Relaxed crystal structures

HfRuTe (F-43m), relaxed in r2SCAN:
{"group": "F-43m", "cell": {"a": 6.261}, "sites": [["Hf", "4a", 0, 0, 0], ["Te", "4b", 0.5, 0.5, 0.5], ["Ru", "4c", 0.25, 0.25, 0.25]]}

Hf4Sb5Te3 (Pmm2), relaxed in r2SCAN:
{"group": "Pmm2", "cell": {"a": 3.86, "b": 5.793, "c": 13.547}, "sites": [["Hf", "1b", 0, 0.5, 0.128], ["Hf", "1b", 0, 0.5, 0.8714], ["Hf", "1c", 0.5, 0, 0.3704], ["Hf", "1c", 0.5, 0, 0.628], ["Sb", "2h", 0.5, 0.2424, 0.0021], ["Sb", "2g", 0, 0.7433, 0.4991], ["Sb", "1a", 0, 0, 0.2042], ["Te", "1a", 0, 0, 0.7913], ["Te", "1d", 0.5, 0.5, 0.2885], ["Te", "1d", 0.5, 0.5, 0.7093]]}

Hf4Sb3Te5 (Pmm2), relaxed in r2SCAN:
{"group": "Pmm2", "cell": {"a": 3.949, "b": 13.437, "c": 5.834}, "sites": [["Hf", "2g", 0, 0.1291, 0.5], ["Hf", "2h", 0.5, 0.6275, -0.0025], ["Te", "2g", 0, 0.2108, -0.0032], ["Te", "2h", 0.5, 0.7105, 0.4983], ["Te", "1c", 0.5, 0, 0.2442], ["Sb", "1c", 0.5, 0, 0.7432], ["Sb", "1b", 0, 0.5, 0.7415], ["Sb", "1b", 0, 0.5, 0.2526]]}
